Relaxed structures from a DFT study of the (31-42) twin boundary in hcp Os

They can include metastable forms and reference structures, such as a clean host or a free molecule. Learned potentials proposed many of the starting structures, and made any amorphous part.

One form of the boundary (Os78), relaxed in r2SCAN:
78
Lattice="6.4134 0 0 -0.6002 6.9475 0 0 0 25.2096" pbc="T T T"
Os 1.066 5.234 0.083
Os 4.858 4.724 0.247
Os 6.32 0.265 0.679
Os 3.104 6.76 0.926
Os 4.579 2.315 1.365
Os 1.957 1.765 1.476
Os 2.816 4.287 1.89
Os 0.202 3.817 2.19
Os 1.084 6.309 2.657
Os 4.876 5.735 2.781
Os -0.081 1.363 3.144
Os 3.701 0.876 3.427
Os 1.927 2.835 3.881
Os 4.553 3.339 3.981
Os 2.828 5.363 4.391
Os 0.201 4.929 4.804
Os 4.919 6.918 5.081
Os 1.747 0.424 5.247
Os 0.046 2.518 5.745
Os 2.595 3.465 6.144
Os 4.147 1.548 6.514
Os 2.979 5.956 6.99
Os 5.729 6.309 7.268
Os 4.747 3.845 7.643
Os 0.906 4.359 7.812
Os 0.07 1.862 8.27
Os 2.709 2.35 8.541
Os 1.27 6.778 8.914
Os 4.453 0.365 9.067
Os 3.003 4.83 9.478
Os 5.608 5.309 9.77
Os 4.758 2.797 10.116
Os 0.94 3.303 10.338
Os 0.086 0.808 10.775
Os 2.714 1.298 11.006
Os 1.234 5.755 11.404
Os 3.856 6.238 11.597
Os 2.985 3.743 12.019
Os 5.616 4.214 12.256
Os 4.747 1.713 12.688
Os 0.955 2.223 12.852
Os -0.507 6.683 13.284
Os 2.709 0.188 13.531
Os 1.235 4.632 13.97
Os 3.856 5.183 14.08
Os 2.998 2.661 14.495
Os 5.611 3.131 14.795
Os 4.73 0.639 15.262
Os 0.937 1.213 15.385
Os 5.894 5.584 15.749
Os 2.113 6.072 16.032
Os 3.886 4.113 16.486
Os 1.26 3.609 16.586
Os 2.985 1.584 16.996
Os 5.612 2.019 17.409
Os 0.894 0.029 17.685
Os 4.066 6.524 17.852
Os 5.767 4.43 18.35
Os 3.218 3.483 18.749
Os 1.666 5.4 19.119
Os 2.835 0.991 19.595
Os 0.085 0.638 19.872
Os 1.067 3.103 20.248
Os 4.907 2.588 20.417
Os 5.743 5.085 20.875
Os 3.104 4.598 21.146
Os 4.543 0.169 21.519
Os 1.36 6.583 21.672
Os 2.811 2.118 22.083
Os 0.206 1.639 22.375
Os 1.055 4.151 22.72
Os 4.873 3.645 22.943
Os 5.727 6.14 23.38
Os 3.1 5.649 23.611
Os 4.579 1.193 24.008
Os 1.957 0.71 24.202
Os 2.828 3.205 24.623
Os 0.197 2.734 24.861

One form of the boundary (Os76), relaxed in r2SCAN:
76
Lattice="6.4134 0 0 -0.6002 6.9475 0 0 0 24.6808" pbc="T T T"
Os -0.114 4.735 0.133
Os 1.355 0.29 0.564
Os 4.529 6.757 0.735
Os 6.004 2.307 1.184
Os 3.385 1.803 1.42
Os 4.254 4.31 1.794
Os 1.638 3.818 1.969
Os 2.513 6.297 2.462
Os -0.126 5.821 2.703
Os 1.336 1.391 3.055
Os 5.136 0.86 3.236
Os 6.003 3.372 3.632
Os 3.382 2.897 3.921
Os 4.268 5.382 4.376
Os 1.656 4.857 4.516
Os 3.078 0.455 4.885
Os -0.131 6.881 5.16
Os 1.315 2.45 5.586
Os 5.112 2.009 5.658
Os 1.567 5.957 6.807
Os 4.189 6.43 6.812
Os 3.229 3.879 6.866
Os 5.849 4.328 7.259
Os 5.06 1.877 8.022
Os 1.295 2.342 8.056
Os -0.193 6.779 8.487
Os 3.03 0.359 8.776
Os 1.556 4.738 9.084
Os 4.192 5.293 9.233
Os 3.313 2.794 9.72
Os 5.94 3.289 9.965
Os 5.075 0.756 10.425
Os 1.276 1.285 10.596
Os -0.199 5.726 10.942
Os 2.43 6.204 11.19
Os 1.557 3.729 11.655
Os 4.182 4.209 11.834
Os 3.324 1.71 12.228
Os 5.928 2.212 12.473
Os 4.458 6.658 12.905
Os 1.285 0.191 13.075
Os -0.191 4.641 13.525
Os 2.429 5.144 13.761
Os 1.559 2.637 14.135
Os 4.175 3.129 14.309
Os 3.3 0.65 14.802
Os 5.939 1.126 15.043
Os 4.477 5.557 15.395
Os 0.677 6.087 15.576
Os -0.19 3.575 15.972
Os 2.431 4.051 16.261
Os 1.545 1.565 16.716
Os 4.157 2.09 16.856
Os 2.735 6.493 17.226
Os 5.945 0.067 17.501
Os 4.498 4.497 17.926
Os 0.701 4.939 17.998
Os 4.246 0.99 19.147
Os 1.624 0.518 19.153
Os 2.584 3.068 19.206
Os -0.036 2.619 19.599
Os 4.518 4.606 20.396
Os 0.753 5.07 20.362
Os 6.007 0.169 20.828
Os 2.784 6.588 21.117
Os 4.257 2.21 21.425
Os 1.622 1.654 21.573
Os 2.5 4.154 22.061
Os -0.127 3.659 22.305
Os 0.738 6.191 22.765
Os 4.537 5.663 22.936
Os 6.012 1.222 23.282
Os 3.383 0.744 23.531
Os 4.256 3.218 23.995
Os 1.631 2.739 24.175
Os 2.49 5.238 24.569

One form of the boundary (Os76), relaxed in r2SCAN:
76
Lattice="6.4134 0 0 -0.6002 6.9475 0 0 0 24.6806" pbc="T T T"
Os -0.184 5.184 0.144
Os 1.275 0.735 0.538
Os 5.063 0.256 0.717
Os 5.936 2.73 1.182
Os 3.307 2.252 1.431
Os 4.182 4.759 1.776
Os 1.567 4.23 1.948
Os 2.433 6.763 2.408
Os -0.194 6.268 2.652
Os 1.284 1.82 3.139
Os 5.062 1.264 3.288
Os 5.935 3.833 3.596
Os 3.313 3.305 3.885
Os 4.201 5.815 4.317
Os 1.553 5.351 4.351
Os 2.941 0.855 5.115
Os 0.322 0.405 5.505
Os 5.073 2.483 5.566
Os 1.282 2.956 5.56
Os 1.605 5.482 6.714
Os 4.222 5.923 6.786
Os 3.375 3.406 7.212
Os 5.984 3.927 7.487
Os 5.164 1.382 7.856
Os 1.362 1.908 7.996
Os -0.124 6.37 8.451
Os 2.497 6.845 8.74
Os 1.63 4.333 9.136
Os 4.243 4.864 9.317
Os 3.381 2.347 9.669
Os 6.02 2.823 9.91
Os 5.145 0.344 10.403
Os 1.348 0.836 10.578
Os -0.122 5.276 10.952
Os 2.498 5.78 11.188
Os 1.623 3.282 11.637
Os 4.263 3.763 11.808
Os 3.393 1.261 12.239
Os 5.997 1.764 12.484
Os 4.538 6.212 12.878
Os 0.75 6.692 13.058
Os -0.123 4.217 13.522
Os 2.506 4.695 13.771
Os 1.631 2.189 14.117
Os 4.246 2.717 14.288
Os 3.381 0.185 14.748
Os 6.008 0.68 14.992
Os 4.529 5.128 15.48
Os 0.751 5.683 15.628
Os -0.122 3.114 15.936
Os 2.501 3.642 16.225
Os 1.612 1.132 16.657
Os 4.26 1.596 16.691
Os 2.872 6.093 17.455
Os 5.491 6.542 17.846
Os 4.531 3.991 17.9
Os 0.74 4.464 17.906
Os 1.592 1.025 19.127
Os 4.208 1.466 19.055
Os 2.438 3.541 19.552
Os -0.171 3.02 19.827
Os 0.65 5.565 20.196
Os 4.451 5.04 20.336
Os 5.938 0.578 20.791
Os 3.317 0.102 21.08
Os 4.183 2.614 21.477
Os 1.571 2.084 21.658
Os 2.432 4.601 22.01
Os -0.207 4.125 22.251
Os 0.668 6.604 22.743
Os 4.465 6.112 22.918
Os 5.935 1.671 23.292
Os 3.315 1.167 23.528
Os 4.19 3.665 23.978
Os 1.551 3.185 24.148
Os 2.42 5.686 24.579

One form of the boundary (Os156), relaxed in r2SCAN:
156
Lattice="6.4134 0 0 -1.2003 13.895 0 0 0 25.2094" pbc="T T T"
Os 3.847 6.777 0.346
Os 3.247 13.724 0.346
Os 1.252 6.27 0.568
Os 0.652 13.218 0.568
Os 2.702 1.835 0.914
Os 2.101 8.782 0.914
Os 0.097 1.356 1.206
Os -0.504 8.303 1.206
Os 0.947 3.838 1.617
Os 0.347 10.786 1.617
Os 4.777 3.305 1.769
Os 4.177 10.252 1.769
Os 5.617 5.824 2.143
Os 5.016 12.771 2.143
Os 2.977 5.336 2.414
Os 2.377 12.284 2.414
Os 4.413 0.886 2.872
Os 3.813 7.833 2.872
Os 1.84 0.371 3.041
Os 1.24 7.318 3.041
Os 2.822 2.835 3.416
Os 2.222 9.783 3.416
Os 0.072 2.483 3.694
Os -0.528 9.43 3.694
Os 0.64 5.022 4.17
Os 0.04 11.969 4.17
Os 5.501 6.939 4.54
Os 4.901 13.886 4.54
Os 2.952 5.991 4.939
Os 2.352 12.939 4.939
Os 4.654 3.898 5.436
Os 4.054 10.845 5.436
Os 2.012 3.444 5.603
Os 1.412 10.392 5.603
Os 3.708 1.455 5.879
Os 3.107 8.403 5.879
Os -0.079 1.89 6.293
Os -0.679 8.837 6.293
Os 1.046 6.812 6.702
Os 0.446 13.76 6.702
Os 4.833 6.309 6.803
Os 4.233 13.256 6.803
Os 0.194 4.35 7.257
Os -0.407 11.297 7.257
Os 2.826 4.837 7.539
Os 2.225 11.785 7.54
Os 1.969 2.261 7.903
Os 1.369 9.209 7.903
Os 4.59 2.835 8.026
Os 3.99 9.782 8.026
Os 3.709 0.343 8.493
Os 3.109 7.291 8.493
Os 6.322 0.813 8.794
Os 5.722 7.761 8.794
Os 4.864 5.239 9.208
Os 4.263 12.186 9.208
Os 1.072 5.789 9.319
Os 0.471 12.737 9.319
Os 0.197 3.286 9.757
Os -0.403 10.234 9.757
Os 2.813 3.739 10.005
Os 2.213 10.686 10.005
Os 1.951 1.251 10.437
Os 1.351 8.198 10.437
Os 4.573 1.761 10.601
Os 3.973 8.708 10.601
Os 3.103 6.208 11.032
Os 2.503 13.155 11.032
Os 5.734 6.679 11.27
Os 5.134 13.626 11.27
Os 4.863 4.184 11.692
Os 4.263 11.131 11.692
Os 1.072 4.667 11.885
Os 0.471 11.614 11.885
Os 0.192 2.176 12.283
Os -0.408 9.123 12.283
Os 2.82 2.666 12.514
Os 2.22 9.614 12.514
Os 1.966 0.171 12.95
Os 1.366 7.118 12.95
Os 4.561 0.677 13.173
Os 3.961 7.625 13.173
Os 3.112 5.113 13.519
Os 2.512 12.06 13.519
Os 5.717 5.592 13.811
Os 5.117 12.539 13.811
Os 4.866 3.109 14.222
Os 4.266 10.057 14.222
Os 1.036 3.643 14.374
Os 0.436 10.59 14.374
Os 0.197 1.124 14.747
Os -0.403 8.072 14.748
Os 2.836 1.611 15.018
Os 2.236 8.559 15.019
Os 1.4 6.062 15.476
Os 0.8 13.009 15.476
Os 3.973 6.577 15.645
Os 3.373 13.524 15.645
Os 2.991 4.112 16.021
Os 2.391 11.06 16.021
Os 5.741 4.465 16.299
Os 5.141 11.412 16.299
Os 5.173 1.926 16.775
Os 4.573 8.873 16.775
Os 0.312 0.009 17.145
Os -0.288 6.956 17.145
Os 2.861 0.956 17.543
Os 2.261 7.904 17.543
Os 1.159 3.05 18.041
Os 0.559 9.997 18.041
Os 3.801 3.503 18.208
Os 3.201 10.451 18.208
Os 2.106 5.492 18.484
Os 1.506 12.44 18.484
Os 5.892 5.058 18.898
Os 5.292 12.005 18.898
Os 4.767 0.135 19.307
Os 4.167 7.083 19.307
Os 0.98 0.639 19.407
Os 0.38 7.586 19.407
Os 5.62 2.598 19.861
Os 5.019 9.546 19.861
Os 2.988 2.11 20.144
Os 2.388 9.058 20.144
Os 3.844 4.686 20.508
Os 3.244 11.634 20.508
Os 1.223 4.113 20.631
Os 0.623 11.06 20.631
Os 2.104 6.604 21.098
Os 1.504 13.552 21.098
Os -0.509 6.134 21.399
Os -1.109 13.082 21.399
Os 0.95 1.709 21.813
Os 0.349 8.656 21.813
Os 4.742 1.158 21.923
Os 4.141 8.106 21.923
Os 5.616 3.661 22.362
Os 5.016 10.609 22.362
Os 3 3.209 22.609
Os 2.4 10.156 22.609
Os 3.862 5.697 23.041
Os 3.262 12.644 23.041
Os 1.24 5.187 23.206
Os 0.64 12.134 23.206
Os 2.71 0.74 23.637
Os 2.11 7.687 23.637
Os 0.079 0.269 23.874
Os -0.521 7.216 23.875
Os 0.95 2.764 24.296
Os 0.35 9.711 24.296
Os 4.742 2.281 24.49
Os 4.141 9.228 24.49
Os 5.621 4.772 24.887
Os 5.021 11.719 24.887
Os 2.993 4.281 25.118
Os 2.393 11.229 25.118

One form of the boundary (Os76), relaxed in r2SCAN:
76
Lattice="6.4134 0 0 -0.6002 6.9475 0 0 0 24.6613" pbc="T T T"
Os 1.62 6.735 0.225
Os 5.41 6.24 0.418
Os 0.445 1.779 0.807
Os 4.251 1.333 1.078
Os 5.132 3.815 1.498
Os 2.488 3.297 1.677
Os 3.371 5.783 2.036
Os 0.768 5.333 2.377
Os 2.19 0.891 2.751
Os 6.041 0.343 2.934
Os 0.463 2.823 3.326
Os 4.263 2.406 3.601
Os 5.074 4.929 4.032
Os 2.525 4.352 4.164
Os 3.344 6.913 4.384
Os 0.704 6.458 4.883
Os 5.949 1.457 5.549
Os 2.24 1.939 5.526
Os 0.43 3.933 5.572
Os 3.282 6.931 6.719
Os 2.501 4.378 6.939
Os 5.075 4.976 6.944
Os 4.185 2.432 7.463
Os 0.397 2.768 7.76
Os 5.961 0.325 8.166
Os 2.149 0.884 8.325
Os 0.694 5.286 8.746
Os 3.293 5.761 9.045
Os 2.442 3.283 9.413
Os 5.067 3.803 9.586
Os 4.203 1.303 9.982
Os 0.385 1.767 10.282
Os 5.35 6.225 10.667
Os 1.559 6.741 10.852
Os 0.691 4.247 11.259
Os 3.307 4.712 11.512
Os 2.446 2.224 11.909
Os 5.069 2.713 12.109
Os 4.194 0.213 12.556
Os 0.404 0.708 12.749
Os 5.368 5.168 13.138
Os 1.562 5.614 13.409
Os 0.681 3.133 13.829
Os 3.325 3.651 14.008
Os 2.442 1.165 14.367
Os 5.046 1.614 14.707
Os 3.623 6.057 15.082
Os -0.228 6.604 15.265
Os 5.35 4.124 15.657
Os 1.55 4.541 15.932
Os 0.739 2.019 16.363
Os 3.288 2.596 16.495
Os 2.469 0.035 16.715
Os 5.109 0.49 17.213
Os 5.383 3.014 17.902
Os 3.573 5.009 17.857
Os -0.136 5.491 17.88
Os 2.531 0.017 19.05
Os 0.738 1.971 19.275
Os 3.312 2.57 19.27
Os 1.628 4.516 19.794
Os 5.416 4.179 20.091
Os -0.147 6.623 20.497
Os 3.664 6.064 20.655
Os 5.119 1.661 21.076
Os 2.52 1.186 21.375
Os 3.371 3.665 21.744
Os 0.746 3.145 21.916
Os 1.611 5.645 22.313
Os 5.428 5.18 22.612
Os 0.463 0.722 22.997
Os 4.255 0.207 23.183
Os 5.122 2.701 23.589
Os 2.507 2.235 23.842
Os 3.367 4.724 24.239
Os 0.744 4.235 24.439

One form of the boundary (Os154), relaxed in r2SCAN:
154
Lattice="12.8267 0 0 -0.6002 6.9475 0 0 0 24.9825" pbc="T T T"
Os -0.204 5.287 0.136
Os 6.219 5.27 0.149
Os 1.277 0.831 0.543
Os 7.668 0.835 0.528
Os 5.066 0.337 0.698
Os 11.47 0.336 0.711
Os 12.345 2.808 1.138
Os 5.933 2.821 1.182
Os 3.313 2.352 1.426
Os 9.694 2.359 1.413
Os 4.17 4.855 1.787
Os 10.594 4.858 1.789
Os 1.557 4.346 1.952
Os 7.966 4.329 1.962
Os 2.441 6.848 2.365
Os 8.808 6.864 2.398
Os -0.178 6.392 2.667
Os 6.21 6.357 2.657
Os 1.26 1.924 3.046
Os 7.678 1.923 3.133
Os 5.075 1.375 3.278
Os 11.474 1.409 3.264
Os 5.908 3.906 3.621
Os 12.373 3.907 3.58
Os 3.335 3.384 3.871
Os 9.712 3.379 3.908
Os 10.508 5.983 4.234
Os 1.597 5.441 4.39
Os 7.927 5.429 4.388
Os 4.19 5.908 4.369
Os 9.331 0.919 5.106
Os 0.304 0.552 5.228
Os 6.736 0.477 5.485
Os 5.056 2.525 5.606
Os 11.481 2.522 5.638
Os 1.352 2.957 5.601
Os 7.688 3.03 5.612
Os 12.319 5.027 5.82
Os 3.004 0.856 6.215
Os 7.925 5.522 6.788
Os 10.364 6.224 6.771
Os 1.738 5.307 6.915
Os 4.337 5.824 6.859
Os 9.802 3.396 7.334
Os 3.363 3.306 7.351
Os 5.997 3.844 7.617
Os 12.475 3.674 7.786
Os 5.151 1.266 7.918
Os 11.552 1.329 8.064
Os 1.356 1.79 8.114
Os 7.805 1.843 8.059
Os -0.113 6.235 8.571
Os 6.273 6.293 8.619
Os 2.538 6.743 8.824
Os 8.87 6.767 8.924
Os 1.664 4.219 9.337
Os 8.045 4.255 9.251
Os 10.651 4.792 9.433
Os 4.268 4.765 9.46
Os 3.409 2.246 9.811
Os 9.788 2.278 9.799
Os 6.029 2.717 10.023
Os 12.438 2.723 10.182
Os 11.563 0.244 10.533
Os 5.139 0.252 10.53
Os 1.356 0.732 10.704
Os 7.758 0.761 10.723
Os -0.116 5.199 11.093
Os 6.304 5.194 11.092
Os 8.91 5.682 11.33
Os 2.514 5.689 11.37
Os 1.658 3.172 11.795
Os 8.033 3.204 11.778
Os 4.283 3.668 11.948
Os 10.658 3.682 11.936
Os 3.393 1.171 12.387
Os 9.807 1.179 12.397
Os 6.007 1.677 12.64
Os 12.431 1.66 12.627
Os 4.559 6.113 13.02
Os 10.949 6.117 13.035
Os 0.757 6.612 13.202
Os 7.16 6.61 13.189
Os -0.119 4.14 13.63
Os 6.293 4.127 13.673
Os 2.533 4.588 13.904
Os 8.913 4.596 13.918
Os 1.632 2.09 14.28
Os 8.056 2.092 14.278
Os 10.669 2.601 14.443
Os 4.26 2.618 14.453
Os 3.418 0.083 14.889
Os 9.785 0.099 14.856
Os 6.016 0.59 15.148
Os 12.405 0.555 15.158
Os 10.967 5.023 15.538
Os 4.548 5.025 15.624
Os 0.753 5.538 15.755
Os 7.151 5.573 15.77
Os -0.147 3.04 16.071
Os 6.319 3.042 16.112
Os 2.515 3.569 16.399
Os 8.892 3.563 16.363
Os 1.718 0.965 16.725
Os 8.036 1.039 16.86
Os 4.3 1.518 16.879
Os 10.63 1.507 16.881
Os 2.896 6.028 17.597
Os 11.923 6.395 17.719
Os 5.49 6.471 17.976
Os 4.539 3.918 18.103
Os 10.875 3.99 18.092
Os 0.745 4.426 18.129
Os 7.171 4.423 18.097
Os -0.093 1.92 18.311
Os 9.222 6.091 18.706
Os 1.863 0.724 19.263
Os 7.889 1.123 19.35
Os 4.302 1.425 19.279
Os 10.488 1.641 19.406
Os 2.425 3.551 19.825
Os 8.863 3.642 19.843
Os 6.23 3.103 20.108
Os -0.249 3.274 20.277
Os 7.075 5.681 20.409
Os 4.422 5.104 20.551
Os 10.871 5.158 20.605
Os 0.675 5.618 20.556
Os 5.954 0.654 21.11
Os 12.339 0.712 21.063
Os 9.689 0.205 21.315
Os 3.356 0.18 21.415
Os 4.181 2.692 21.743
Os 10.562 2.728 21.828
Os 1.576 2.156 21.924
Os 7.958 2.182 21.951
Os 2.439 4.67 22.29
Os 8.817 4.701 22.303
Os 6.198 4.23 22.515
Os -0.211 4.224 22.673
Os 0.664 6.703 23.024
Os 7.087 6.695 23.021
Os 4.468 6.186 23.214
Os 10.871 6.215 23.195
Os 12.342 1.748 23.585
Os 5.922 1.753 23.583
Os 3.317 1.266 23.821
Os 9.713 1.259 23.861
Os 4.194 3.743 24.269
Os 10.568 3.776 24.286
Os 1.568 3.266 24.427
Os 7.943 3.28 24.439
Os 2.419 5.768 24.888
Os 8.834 5.777 24.878

The cleaved cell (Os78), relaxed in r2SCAN:
78
Lattice="6.4134 0 0 -0.6002 6.9475 0 0 0 38.2096" pbc="T T F"
Os 4.85 3.795 7.009
Os 0.967 4.39 7.206
Os 0.149 1.93 7.607
Os 2.702 2.403 7.741
Os 1.294 6.866 8.137
Os 4.482 0.373 8.361
Os 3.072 4.827 8.738
Os 5.616 5.309 8.911
Os 4.797 2.815 9.372
Os 1.018 3.301 9.568
Os 0.143 0.773 9.968
Os 2.755 1.294 10.204
Os 1.275 5.759 10.635
Os 3.915 6.259 10.818
Os 3.031 3.746 11.236
Os 5.661 4.228 11.481
Os 4.791 1.729 11.915
Os 1.001 2.231 12.072
Os -0.469 6.689 12.507
Os 2.746 0.198 12.759
Os 1.278 4.645 13.189
Os 3.902 5.191 13.306
Os 3.039 2.665 13.721
Os 5.655 3.141 14.016
Os 4.775 0.65 14.494
Os 0.986 1.221 14.61
Os -0.476 5.593 14.974
Os 2.156 6.079 15.251
Os 3.926 4.122 15.707
Os 1.3 3.616 15.804
Os 3.029 1.593 16.222
Os 5.657 2.03 16.649
Os 0.937 0.04 16.908
Os 4.11 6.536 17.076
Os 5.804 4.445 17.572
Os 3.254 3.502 17.972
Os 1.697 5.413 18.351
Os 2.867 1.005 18.82
Os 0.115 0.649 19.091
Os 1.1 3.11 19.465
Os 4.94 2.599 19.639
Os 5.776 5.098 20.099
Os 3.138 4.608 20.37
Os 4.577 0.179 20.741
Os 1.394 6.594 20.899
Os 2.843 2.129 21.309
Os 0.239 1.646 21.593
Os 1.085 4.16 21.941
Os 4.904 3.654 22.168
Os 5.76 6.147 22.611
Os 3.13 5.655 22.832
Os 4.61 1.2 23.215
Os 1.992 0.726 23.432
Os 2.859 3.212 23.868
Os 0.227 2.736 24.069
Os 1.099 5.236 24.496
Os 4.892 4.735 24.703
Os 6.355 0.282 25.118
Os 3.132 6.749 25.332
Os 4.601 2.3 25.754
Os 1.978 1.798 25.96
Os 2.846 4.288 26.355
Os 0.232 3.821 26.598
Os 1.1 6.315 27.019
Os 4.884 5.822 27.215
Os -0.062 1.363 27.625
Os 3.747 0.863 27.874
Os 4.611 3.367 28.279
Os 1.986 2.848 28.474
Os 2.829 5.359 28.889
Os 0.229 4.888 29.112
Os 1.694 0.432 29.552
Os 4.921 6.887 29.73
Os -0.077 2.465 30.096
Os 3.701 1.999 30.347
Os 4.548 4.427 30.673
Os 1.996 3.962 30.868
Os 2.919 6.438 31.201

The cleaved cell (Os78, net moment 0.9 μB), relaxed in r2SCAN:
78
Lattice="6.4134 0 0 -0.6002 6.9475 0 0 0 38.2096" pbc="T T F"
Os 2.751 3.477 6.852
Os 4.403 1.412 7.389
Os 3.007 5.904 7.694
Os 5.599 6.375 7.977
Os 4.761 3.903 8.285
Os 0.958 4.391 8.463
Os 0.077 1.879 8.874
Os 2.695 2.341 9.08
Os 1.258 6.799 9.525
Os 4.44 0.373 9.752
Os 2.998 4.794 10.143
Os 5.617 5.314 10.388
Os 4.757 2.809 10.774
Os 0.944 3.299 11.003
Os 0.088 0.821 11.4
Os 2.7 1.291 11.644
Os 1.235 5.752 12.048
Os 3.867 6.246 12.262
Os 2.993 3.739 12.649
Os 5.615 4.227 12.898
Os 4.744 1.729 13.328
Os 0.958 2.23 13.491
Os -0.507 6.688 13.93
Os 2.709 0.194 14.169
Os 1.238 4.645 14.609
Os 3.86 5.185 14.725
Os 2.997 2.663 15.142
Os 5.615 3.134 15.443
Os 4.731 0.644 15.902
Os 0.938 1.222 16.032
Os 5.899 5.588 16.391
Os 2.117 6.078 16.674
Os 3.888 4.124 17.13
Os 1.265 3.615 17.228
Os 2.988 1.59 17.64
Os 5.62 2.023 18.035
Os 0.896 0.034 18.33
Os 4.075 6.534 18.498
Os 5.769 4.432 18.992
Os 3.221 3.493 19.392
Os 1.666 5.406 19.763
Os 2.838 0.998 20.241
Os 0.088 0.641 20.516
Os 1.072 3.107 20.889
Os 4.91 2.595 21.068
Os 5.749 5.093 21.517
Os 3.108 4.601 21.788
Os 4.547 0.172 22.159
Os 1.362 6.588 22.322
Os 2.811 2.122 22.732
Os 0.209 1.64 23.017
Os 1.059 4.154 23.358
Os 4.875 3.648 23.583
Os 5.732 6.141 24.033
Os 3.101 5.65 24.25
Os 4.579 1.197 24.639
Os 1.961 0.72 24.852
Os 2.829 3.207 25.283
Os 0.194 2.735 25.492
Os 1.069 5.234 25.916
Os 4.861 4.725 26.127
Os 6.324 0.272 26.524
Os 3.107 6.755 26.762
Os 4.578 2.303 27.185
Os 1.952 1.806 27.377
Os 2.818 4.292 27.78
Os 0.214 3.792 28.034
Os 1.076 6.3 28.44
Os 4.867 5.778 28.636
Os -0.102 1.337 29.049
Os 3.708 0.871 29.277
Os 4.578 3.366 29.717
Os 1.989 2.868 29.886
Os 2.804 5.395 30.257
Os 0.172 4.927 30.512
Os 1.613 0.409 30.836
Os 4.877 6.888 31.03
Os -0.016 2.423 31.358
